Relaxed crystal structures

NaPTeO5 (P-1), relaxed in r2SCAN+rVV10:
{"group": "P-1", "cell": {"a": 5.519, "b": 6.495, "c": 6.715, "alpha": 103.83, "beta": 105.16, "gamma": 109.29}, "sites": [["Na", "2i", 0.1774, 0.3508, 0.1183], ["P", "2i", 0.1745, 0.3621, 0.6715], ["Te", "2i", 0.3833, 0.9469, 0.7431], ["O", "2i", 0.0523, 0.6438, 0.2442], ["O", "2i", 0.0551, 0.2065, 0.4209], ["O", "2i", 0.2595, 0.9362, 0.984], ["O", "2i", 0.3714, 0.6095, 0.6961], ["O", "2i", 0.3751, 0.2783, 0.8051]]}

TlPO3 (Pnma), relaxed in r2SCAN+rVV10:
{"group": "Pnma", "cell": {"a": 4.495, "b": 6.138, "c": 11.552}, "sites": [["Tl", "4c", 0.2201, 0.25, 0.1144], ["P", "4c", 0.322, 0.25, 0.8331], ["O", "4c", 0.1657, 0.25, 0.7075], ["O", "8d", 0.2371, 0.5414, 0.395]]}

RbPO3 (P21/c), relaxed in r2SCAN+rVV10:
{"group": "P2_1/c", "cell": {"a": 6.4, "b": 4.198, "c": 12.961, "beta": 112.72}, "sites": [["Rb", "4e", 0.185, 0.1436, 0.409], ["P", "4e", 0.3598, 0.5056, 0.6785], ["O", "4e", 0.1495, 0.1503, 0.1764], ["O", "4e", 0.3635, 0.6634, 0.5766], ["O", "4e", 0.4323, 0.7457, 0.2821]]}

Rb7GaP8O24 (P1), relaxed in r2SCAN+rVV10:
{"group": "P1", "cell": {"a": 7.641, "b": 8.386, "c": 12.753, "alpha": 89.37, "beta": 107.99, "gamma": 57.28}, "sites": [["Ga", "1a", 0.2224, -0.006, 0.4258], ["Rb", "1a", 0.1781, 0.4977, 0.4091], ["Rb", "1a", 0.8036, 0.9179, 0.0992], ["Rb", "1a", 0.8173, 0.409, 0.0946], ["Rb", "1a", 0.8301, 0.013, 0.585], ["Rb", "1a", 0.828, 0.5113, 0.592], ["Rb", "1a", 0.1831, 0.0869, 0.9116], ["Rb", "1a", 0.1871, 0.5877, 0.9064], ["P", "1a", 0.364, 0.068, 0.678], ["P", "1a", 0.3721, 0.5721, 0.6757], ["P", "1a", 0.6431, 0.6827, 0.8241], ["P", "1a", 0.6447, 0.1819, 0.8183], ["P", "1a", 0.5983, 0.9413, 0.3264], ["P", "1a", 0.6334, 0.4296, 0.3247], ["P", "1a", 0.353, 0.3241, 0.1775], ["P", "1a", 0.347, 0.8157, 0.1784], ["O", "1a", 0.1342, -0.0034, 0.1729], ["O", "1a", 0.1453, 0.5102, 0.1718], ["O", "1a", 0.8227, 0.8991, 0.349], ["O", "1a", 0.8356, 0.4168, 0.3254], ["O", "1a", 0.8514, 0.9998, 0.819], ["O", "1a", 0.8539, 0.502, 0.8272], ["O", "1a", 0.1582, 0.0929, 0.6814], ["O", "1a", 0.1602, 0.597, 0.6688], ["O", "1a", 0.3608, 0.1423, 0.5697], ["O", "1a", 0.3842, 0.6524, 0.5759], ["O", "1a", 0.633, 0.7658, 0.926], ["O", "1a", 0.6404, 0.26, 0.9221], ["O", "1a", 0.5536, 0.8808, 0.4214], ["O", "1a", 0.6291, 0.3527, 0.4285], ["O", "1a", 0.3621, 0.2395, 0.0761], ["O", "1a", 0.365, 0.7336, 0.0766], ["O", "1a", 0.4042, 0.1706, 0.2808], ["O", "1a", 0.4183, 0.655, 0.2825], ["O", "1a", 0.547, 0.8483, 0.2216], ["O", "1a", 0.5677, 0.3352, 0.2218], ["O", "1a", 0.5733, 0.8424, 0.7185], ["O", "1a", 0.5762, 0.3432, 0.7141], ["O", "1a", 0.4345, 0.1635, 0.7773], ["O", "1a", 0.4389, 0.6564, 0.7835]]}

NaPO3 (P21/c), relaxed in r2SCAN:
{"group": "P2_1/c", "cell": {"a": 5.435, "b": 4.213, "c": 12.976, "beta": 115.57}, "sites": [["Na", "4e", 0.1953, -0.1112, 0.3838], ["P", "4e", 0.3391, 0.7022, 0.6716], ["O", "4e", 0.0733, -0.0717, 0.1591], ["O", "4e", 0.3726, 0.8644, 0.5772], ["O", "4e", 0.4227, 0.5591, 0.2798]]}

Na5AgP6O18 (P1), relaxed in r2SCAN+rVV10:
{"group": "P1", "cell": {"a": 7.894, "b": 7.051, "c": 7.007, "alpha": 90.19, "beta": 93.75, "gamma": 104.19}, "sites": [["Ag", "1a", 0.1603, 0.43, 0.7027], ["Na", "1a", 0.8061, 0.5736, 0.2622], ["Na", "1a", 0.2268, 0.9598, 0.7462], ["Na", "1a", 0.7806, 0.0531, 0.2471], ["Na", "1a", 0.483, 0.7475, 0.5163], ["Na", "1a", 0.5144, 0.2564, 0.4757], ["P", "1a", 0.1841, 0.3763, 0.2498], ["P", "1a", 0.8132, 0.6327, 0.7393], ["P", "1a", 0.1787, 0.9577, 0.2557], ["P", "1a", 0.8155, 0.0445, 0.7341], ["P", "1a", 0.3807, 0.7218, 0.0427], ["P", "1a", 0.62, 0.2836, 0.9469], ["O", "1a", 0.4685, 0.2363, 0.8039], ["O", "1a", 0.5344, 0.7647, 0.1846], ["O", "1a", 0.4008, 0.7347, 0.8331], ["O", "1a", 0.6, 0.2741, 0.1566], ["O", "1a", 0.3093, 0.4415, 0.4212], ["O", "1a", 0.7, 0.5609, 0.5619], ["O", "1a", 0.2969, 0.9602, 0.4314], ["O", "1a", 0.7003, 0.0512, 0.5582], ["O", "1a", 0.0061, 0.665, 0.7362], ["O", "1a", 0.9953, 0.3649, 0.2657], ["O", "1a", 0.0088, 0.1138, 0.7271], ["O", "1a", 0.9873, 0.873, 0.2623], ["O", "1a", 0.2553, 0.5071, 0.0716], ["O", "1a", 0.7444, 0.4992, 0.9174], ["O", "1a", 0.2493, 0.8597, 0.0804], ["O", "1a", 0.7561, 0.1502, 0.9115], ["O", "1a", 0.2094, 0.1731, 0.1691], ["O", "1a", 0.7709, 0.8284, 0.8172]]}

Li5Ag(PO4)2 (Pm), relaxed in r2SCAN:
{"group": "Pm", "cell": {"a": 5.176, "b": 6.456, "c": 4.98, "beta": 89.61}, "sites": [["Ag", "1b", 0.843, 0.5, 0.989], ["Li", "1a", 0.1858, 0, 0.4619], ["Li", "2c", 0.3507, 0.2469, 0.9681], ["Li", "2c", 0.7041, 0.2498, 0.4714], ["P", "1a", 0.8475, 0, -0.0331], ["P", "1b", 0.2241, 0.5, 0.4824], ["O", "2c", 0.7007, 0.1885, 0.855], ["O", "2c", 0.3421, 0.3005, 0.3582], ["O", "1a", 0.1313, 0, 0.8668], ["O", "1b", 0.9268, 0.5, 0.4405], ["O", "1b", 0.278, 0.5, 0.7863], ["O", "1a", 0.8421, 0, 0.2781]]}

Na4SnP6O18 (P1), relaxed in r2SCAN+rVV10:
{"group": "P1", "cell": {"a": 7.742, "b": 6.96, "c": 7.554, "alpha": 90.88, "beta": 97.14, "gamma": 102.02}, "sites": [["Na", "1a", 0.1603, 0.43, 0.7027], ["Na", "1a", 0.711, 0.5911, 0.2025], ["Na", "1a", 0.1912, 0.918, 0.6912], ["Na", "1a", 0.7002, 0.0598, 0.2035], ["Sn", "1a", 0.4575, 0.2637, 0.4171], ["P", "1a", 0.0958, 0.3878, 0.2372], ["P", "1a", 0.7719, 0.63, 0.6748], ["P", "1a", 0.0998, 0.9698, 0.2104], ["P", "1a", 0.7969, 0.0562, 0.6949], ["P", "1a", 0.3156, 0.7231, 0.0498], ["P", "1a", 0.5791, 0.2938, 0.8596], ["O", "1a", 0.4306, 0.2456, 0.7033], ["O", "1a", 0.476, 0.7612, 0.1854], ["O", "1a", 0.3355, 0.7033, 0.8576], ["O", "1a", 0.5267, 0.2907, 0.0407], ["O", "1a", 0.2213, 0.4235, 0.4101], ["O", "1a", 0.6476, 0.5562, 0.5081], ["O", "1a", 0.2032, 0.9759, 0.393], ["O", "1a", 0.6998, 0.0946, 0.5201], ["O", "1a", -0.0355, 0.6405, 0.6754], ["O", "1a", 0.9041, 0.3797, 0.2424], ["O", "1a", -0.0065, 0.1193, 0.7269], ["O", "1a", 0.9086, 0.8719, 0.185], ["O", "1a", 0.168, 0.5339, 0.0906], ["O", "1a", 0.703, 0.5029, 0.8389], ["O", "1a", 0.2026, 0.8927, 0.0619], ["O", "1a", 0.712, 0.1474, 0.8543], ["O", "1a", 0.1215, 0.1898, 0.1419], ["O", "1a", 0.7338, 0.8322, 0.7426]]}

Na4SnP6O18 (P1), relaxed in r2SCAN+rVV10:
{"group": "P1", "cell": {"a": 7.771, "b": 6.958, "c": 7.026, "alpha": 89.4, "beta": 89.95, "gamma": 100.85}, "sites": [["Sn", "1a", 0.173, 0.3746, 0.7827], ["Na", "1a", 0.7977, 0.5973, 0.2406], ["Na", "1a", 0.7797, 0.0557, 0.2498], ["Na", "1a", 0.4567, 0.7445, 0.5429], ["Na", "1a", 0.5071, 0.2465, 0.4764], ["P", "1a", 0.1646, 0.3903, 0.3024], ["P", "1a", 0.8245, 0.609, 0.7121], ["P", "1a", 0.1916, 0.9776, 0.2592], ["P", "1a", 0.8098, 0.0275, 0.7093], ["P", "1a", 0.3951, 0.7314, 0.0709], ["P", "1a", 0.6248, 0.2821, 0.9414], ["O", "1a", 0.4792, 0.2554, 0.8032], ["O", "1a", 0.5514, 0.7622, 0.1976], ["O", "1a", 0.4125, 0.6817, 0.8671], ["O", "1a", 0.6009, 0.277, 0.1513], ["O", "1a", 0.269, 0.4244, 0.4875], ["O", "1a", 0.696, 0.5624, 0.5546], ["O", "1a", 0.2924, 0.9586, 0.4351], ["O", "1a", 0.6738, 0.0149, 0.5592], ["O", "1a", 0.011, 0.5922, 0.6788], ["O", "1a", 0.9719, 0.3679, 0.3026], ["O", "1a", -0.0101, 0.128, 0.6527], ["O", "1a", 1.0022, 0.8897, 0.2441], ["O", "1a", 0.2433, 0.5634, 0.1625], ["O", "1a", 0.7607, 0.4852, 0.9022], ["O", "1a", 0.2937, 0.911, 0.0776], ["O", "1a", 0.7516, 0.1243, 0.9006], ["O", "1a", 0.2217, 0.2085, 0.2013], ["O", "1a", 0.8196, 0.8194, 0.7991]]}

K2P2TeO8 (P4bm), relaxed in r2SCAN:
{"group": "P4bm", "cell": {"a": 8.882, "c": 5.229}, "sites": [["K", "4c", 0.3265, 0.8265, 0.03], ["Te", "2a", 0, 0, 0.6134], ["P", "4c", 0.1204, 0.6204, 0.5295], ["O", "2b", 0, 0.5, 0.6397], ["O", "4c", 0.1215, 0.6215, 0.2456], ["O", "8d", 0.2667, 0.5702, 0.6616], ["O", "2a", 0, 0, 0.2707]]}

Na5InP6O18 (P1), relaxed in r2SCAN+rVV10:
{"group": "P1", "cell": {"a": 7.901, "b": 7.074, "c": 7.1, "alpha": 88.1, "beta": 91.07, "gamma": 102.65}, "sites": [["In", "1a", 0.1623, 0.3945, 0.791], ["Na", "1a", 0.8069, 0.5931, 0.2373], ["Na", "1a", 0.2174, 0.9452, 0.7496], ["Na", "1a", 0.7878, 0.0648, 0.256], ["Na", "1a", 0.4735, 0.7419, 0.5299], ["Na", "1a", 0.5114, 0.261, 0.4726], ["P", "1a", 0.1748, 0.4, 0.3018], ["P", "1a", 0.8152, 0.6209, 0.7107], ["P", "1a", 0.1912, 0.9883, 0.2657], ["P", "1a", 0.8002, 0.0218, 0.7118], ["P", "1a", 0.3903, 0.7478, 0.0718], ["P", "1a", 0.6289, 0.2732, 0.9362], ["O", "1a", 0.4789, 0.2363, 0.8039], ["O", "1a", 0.5469, 0.7727, 0.1961], ["O", "1a", 0.4002, 0.7299, 0.8638], ["O", "1a", 0.6107, 0.2711, 0.1447], ["O", "1a", 0.2864, 0.4436, 0.4757], ["O", "1a", 0.6988, 0.5591, 0.5455], ["O", "1a", 0.2925, 0.9635, 0.4409], ["O", "1a", 0.6725, 0.0341, 0.5572], ["O", "1a", 0.0067, 0.6558, 0.69], ["O", "1a", 0.9837, 0.3712, 0.3085], ["O", "1a", -0.0127, 0.0842, 0.6662], ["O", "1a", 1.0034, 0.8978, 0.2484], ["O", "1a", 0.2425, 0.5686, 0.1484], ["O", "1a", 0.7606, 0.4783, 0.8905], ["O", "1a", 0.2892, 0.9224, 0.0897], ["O", "1a", 0.7561, 0.1261, 0.8976], ["O", "1a", 0.2263, 0.2163, 0.2081], ["O", "1a", 0.7653, 0.8063, 0.8011]]}

K11In(PO4)4 (P1), relaxed in r2SCAN+rVV10:
{"group": "P1", "cell": {"a": 9.064, "b": 7.51, "c": 7.528, "alpha": 88.26, "beta": 91.65, "gamma": 91.46}, "sites": [["In", "1a", 0.5437, 0.4784, 0.5086], ["K", "1a", 0.9677, 0.4608, 0.0368], ["K", "1a", 0.4629, 0.018, 0.9516], ["K", "1a", 0.0338, 0.9794, 0.4515], ["K", "1a", 0.7676, 0.805, 0.805], ["K", "1a", 0.7233, 0.1542, 0.2964], ["K", "1a", 0.2316, 0.3263, 0.6823], ["K", "1a", 0.2514, 0.6705, 0.1907], ["K", "1a", 0.0358, 0.0229, -0.0342], ["K", "1a", 0.4575, 0.9351, 0.4734], ["K", "1a", 0.9658, 0.5251, 0.5209], ["K", "1a", 0.5319, 0.4762, 1.0025], ["P", "1a", 0.27, 0.2273, 0.2176], ["P", "1a", 0.2235, 0.768, 0.7317], ["P", "1a", 0.749, 0.7265, 0.2662], ["P", "1a", 0.7606, 0.2523, 0.7578], ["O", "1a", 0.43, 0.2695, 0.2906], ["O", "1a", 0.0751, 0.7107, 0.8178], ["O", "1a", 0.6141, 0.7947, 0.1578], ["O", "1a", 0.9039, 0.1963, 0.6715], ["O", "1a", 0.1499, 0.3091, 0.33], ["O", "1a", 0.2502, 0.0221, 0.2167], ["O", "1a", 0.2551, 0.3056, 0.0258], ["O", "1a", 0.355, 0.6987, 0.8455], ["O", "1a", 0.7586, 0.4581, 0.7673], ["O", "1a", 0.7563, 0.8102, 0.4513], ["O", "1a", 0.895, 0.77, 0.1713], ["O", "1a", 0.2368, 0.9751, 0.7187], ["O", "1a", 0.7515, 0.1689, 0.9476], ["O", "1a", 0.6227, 0.1918, 0.6433], ["O", "1a", 0.7335, 0.517, 0.2901], ["O", "1a", 0.2218, 0.6967, 0.541]]}

K10Ge(PO4)4 (P1), relaxed in r2SCAN+rVV10:
{"group": "P1", "cell": {"a": 8.129, "b": 7.839, "c": 8.063, "alpha": 88.53, "beta": 92.57, "gamma": 93.78}, "sites": [["Ge", "1a", 0.5641, 0.4133, 0.4338], ["K", "1a", 0.9558, 0.4572, 0.0113], ["K", "1a", 0.4887, 0.0183, 0.9815], ["K", "1a", 0.0141, 1.018, 0.4842], ["K", "1a", 0.7226, 0.7116, 0.7575], ["K", "1a", 0.2717, 0.3326, 0.7167], ["K", "1a", 0.2379, 0.7064, 0.2233], ["K", "1a", 0.0162, 0.0019, -0.0417], ["K", "1a", 0.5005, 0.9561, 0.4755], ["K", "1a", 0.9848, 0.5163, 0.5075], ["K", "1a", 0.5065, 0.4941, 1.0182], ["P", "1a", 0.2698, 0.2299, 0.2309], ["P", "1a", 0.2373, 0.7826, 0.7253], ["P", "1a", 0.7401, 0.7139, 0.2678], ["P", "1a", 0.7618, 0.2244, 0.7131], ["O", "1a", 0.4653, 0.2601, 0.2728], ["O", "1a", 0.0753, 0.7069, 0.8027], ["O", "1a", 0.576, 0.7747, 0.196], ["O", "1a", 0.9479, 0.2676, 0.7339], ["O", "1a", 0.1769, 0.3203, 0.3598], ["O", "1a", 0.235, 0.0361, 0.2333], ["O", "1a", 0.2385, 0.3054, 0.0553], ["O", "1a", 0.3888, 0.7101, 0.8185], ["O", "1a", 0.6657, 0.345, 0.8135], ["O", "1a", 0.7771, 0.7743, 0.4448], ["O", "1a", 0.8841, 0.7505, 0.1539], ["O", "1a", 0.2504, 0.9811, 0.7389], ["O", "1a", 0.7191, 0.0366, 0.7559], ["O", "1a", 0.7133, 0.2526, 0.5196], ["O", "1a", 0.7196, 0.5064, 0.2795], ["O", "1a", 0.2333, 0.7378, 0.5395]]}

K10Ge(PO4)4 (P1), relaxed in r2SCAN:
{"group": "P1", "cell": {"a": 8.158, "b": 7.901, "c": 8.177, "alpha": 88.53, "beta": 92.47, "gamma": 93.96}, "sites": [["Ge", "1a", 0.5634, 0.4128, 0.4323], ["K", "1a", 0.9581, 0.463, 0.0023], ["K", "1a", 0.4863, 0.0133, 0.9816], ["K", "1a", 0.0149, 0.0164, 0.4853], ["K", "1a", 0.7144, 0.7138, 0.7491], ["K", "1a", 0.2716, 0.3277, 0.7182], ["K", "1a", 0.2401, 0.7076, 0.2301], ["K", "1a", 0.0136, 0.0007, 0.9582], ["K", "1a", 0.5012, 0.959, 0.4717], ["K", "1a", 0.986, 0.5154, 0.5059], ["K", "1a", 0.5077, 0.4932, 0.0185], ["P", "1a", 0.2701, 0.2299, 0.2326], ["P", "1a", 0.2334, 0.7825, 0.7257], ["P", "1a", 0.7411, 0.7121, 0.2677], ["P", "1a", 0.7595, 0.2262, 0.7115], ["O", "1a", 0.4653, 0.2609, 0.2727], ["O", "1a", 0.0663, 0.7115, 0.7936], ["O", "1a", 0.579, 0.7732, 0.1946], ["O", "1a", 0.9457, 0.2663, 0.7314], ["O", "1a", 0.1788, 0.3158, 0.3631], ["O", "1a", 0.2363, 0.0372, 0.2319], ["O", "1a", 0.2373, 0.3076, 0.0609], ["O", "1a", 0.3777, 0.7058, 0.8243], ["O", "1a", 0.6662, 0.3481, 0.8104], ["O", "1a", 0.7763, 0.7738, 0.4421], ["O", "1a", 0.8866, 0.7471, 0.1572], ["O", "1a", 0.2503, 0.9793, 0.7407], ["O", "1a", 0.714, 0.0403, 0.7544], ["O", "1a", 0.7113, 0.2541, 0.5206], ["O", "1a", 0.719, 0.5064, 0.2807], ["O", "1a", 0.2367, 0.7391, 0.5426]]}

K10Sn(PO4)4 (P1), relaxed in r2SCAN+rVV10:
{"group": "P1", "cell": {"a": 8.673, "b": 7.687, "c": 7.723, "alpha": 89.37, "beta": 92.12, "gamma": 92.07}, "sites": [["Sn", "1a", 0.5559, 0.4293, 0.4657], ["K", "1a", 0.9641, 0.4572, 0.0291], ["K", "1a", 0.4622, 0.0094, 0.9912], ["K", "1a", 0.0137, 1.0022, 0.4585], ["K", "1a", 0.7185, 0.7757, 0.797], ["K", "1a", 0.2362, 0.3289, 0.7025], ["K", "1a", 0.2535, 0.6861, 0.1947], ["K", "1a", 0.0218, 0.0026, -0.0387], ["K", "1a", 0.4796, 0.9497, 0.4654], ["K", "1a", 0.9745, 0.5333, 0.5207], ["K", "1a", 0.5298, 0.4577, 0.9945], ["P", "1a", 0.2654, 0.2347, 0.2235], ["P", "1a", 0.246, 0.7746, 0.725], ["P", "1a", 0.7345, 0.7145, 0.2688], ["P", "1a", 0.7753, 0.2502, 0.7256], ["O", "1a", 0.4438, 0.2615, 0.2762], ["O", "1a", 0.104, 0.6991, 0.8228], ["O", "1a", 0.579, 0.7637, 0.184], ["O", "1a", 0.9481, 0.2277, 0.7049], ["O", "1a", 0.1645, 0.3291, 0.3479], ["O", "1a", 0.2335, 0.0367, 0.2247], ["O", "1a", 0.2456, 0.3101, 0.0388], ["O", "1a", 0.3968, 0.7095, 0.8138], ["O", "1a", 0.7467, 0.4424, 0.7676], ["O", "1a", 0.757, 0.7853, 0.4534], ["O", "1a", 0.873, 0.7589, 0.157], ["O", "1a", 0.25, 0.9772, 0.7307], ["O", "1a", 0.7134, 0.1257, 0.8641], ["O", "1a", 0.6863, 0.2141, 0.5459], ["O", "1a", 0.7263, 0.5051, 0.2867], ["O", "1a", 0.2314, 0.7184, 0.5332]]}

K11In(PO4)4 (P1), relaxed in r2SCAN+rVV10:
{"group": "P1", "cell": {"a": 8.072, "b": 8.045, "c": 8.028, "alpha": 90.34, "beta": 87.96, "gamma": 88.45}, "sites": [["In", "1a", 0.239, 0.2437, 0.739], ["K", "1a", 0.978, 0.4878, 0.0067], ["K", "1a", 0.4629, -0.0128, 0.9999], ["K", "1a", -0.0009, 0.9835, 0.4872], ["K", "1a", 0.7258, 0.7633, 0.7893], ["K", "1a", 0.723, 0.2391, 0.2532], ["K", "1a", 0.5221, 0.4909, 0.5204], ["K", "1a", 0.2795, 0.697, 0.2354], ["K", "1a", -0.0109, -0.0084, 1.0141], ["K", "1a", 0.4835, 0.9867, 0.4785], ["K", "1a", 0.9993, 0.5183, 0.5194], ["K", "1a", 0.4997, 0.44, -0.0111], ["P", "1a", 0.2224, 0.2236, 0.2176], ["P", "1a", 0.2354, 0.7744, 0.7419], ["P", "1a", 0.7675, 0.7403, 0.2772], ["P", "1a", 0.7792, 0.2523, 0.7465], ["O", "1a", 0.3628, 0.3277, 0.2857], ["O", "1a", 0.0537, 0.736, 0.7906], ["O", "1a", 0.6975, 0.9021, 0.199], ["O", "1a", 0.9698, 0.2139, 0.7465], ["O", "1a", 0.0479, 0.2802, 0.2825], ["O", "1a", 0.2505, 0.0363, 0.2539], ["O", "1a", 0.2277, 0.2453, 0.0228], ["O", "1a", 0.3575, 0.7002, 0.8676], ["O", "1a", 0.7494, 0.4425, 0.7608], ["O", "1a", 0.7344, 0.7473, 0.4687], ["O", "1a", 0.9576, 0.7281, 0.2407], ["O", "1a", 0.2552, 0.9678, 0.7475], ["O", "1a", 0.7027, 0.167, 0.9019], ["O", "1a", 0.7125, 0.1864, 0.5825], ["O", "1a", 0.6843, 0.5857, 0.2039], ["O", "1a", 0.2768, 0.7164, 0.5616]]}

K11In(PO4)4 (P1), relaxed in r2SCAN+rVV10:
{"group": "P1", "cell": {"a": 11.316, "b": 8.071, "c": 5.779, "alpha": 90.67, "beta": 89.46, "gamma": 89.34}, "sites": [["In", "1a", 0.4213, 0.2542, 0.7009], ["K", "1a", 0.0717, 0.7643, 0.1285], ["K", "1a", 0.5735, 0.7361, 0.3326], ["K", "1a", 0.9207, 0.2477, 0.8679], ["K", "1a", 0.1546, -0.0092, 0.6735], ["K", "1a", 0.1322, 0.5, 0.6996], ["K", "1a", 0.36, 1.0114, 0.178], ["K", "1a", 0.3316, 0.5099, 0.2174], ["K", "1a", 0.8741, 0.4963, 0.3158], ["K", "1a", 0.8555, 1.0091, 0.308], ["K", "1a", 0.6474, 0.0048, 0.787], ["K", "1a", 0.6521, 0.5161, 0.8373], ["P", "1a", 0.1108, 0.25, 0.2753], ["P", "1a", 0.3755, 0.7121, 0.7464], ["P", "1a", 0.8813, 0.7548, 0.7171], ["P", "1a", 0.6144, 0.2371, 0.2566], ["O", "1a", 0.2298, 0.25, 0.4047], ["O", "1a", 0.2693, 0.7507, 0.9082], ["O", "1a", 0.7677, 0.747, 0.5681], ["O", "1a", 0.733, 0.2779, 0.1362], ["O", "1a", 0.0089, 0.243, 0.4578], ["O", "1a", 0.4916, 0.766, 0.861], ["O", "1a", 0.9905, 0.7571, 0.5521], ["O", "1a", 0.5124, 0.3131, 0.1139], ["O", "1a", 0.1035, 0.0969, 0.1133], ["O", "1a", 0.0973, 0.4133, 0.1386], ["O", "1a", 0.356, 0.7897, 0.5076], ["O", "1a", 0.3811, 0.5191, 0.7064], ["O", "1a", 0.8892, 0.5992, 0.8705], ["O", "1a", 0.8781, 0.9149, 0.8665], ["O", "1a", 0.6035, 0.0472, 0.2735], ["O", "1a", 0.6106, 0.3141, 0.5062]]}
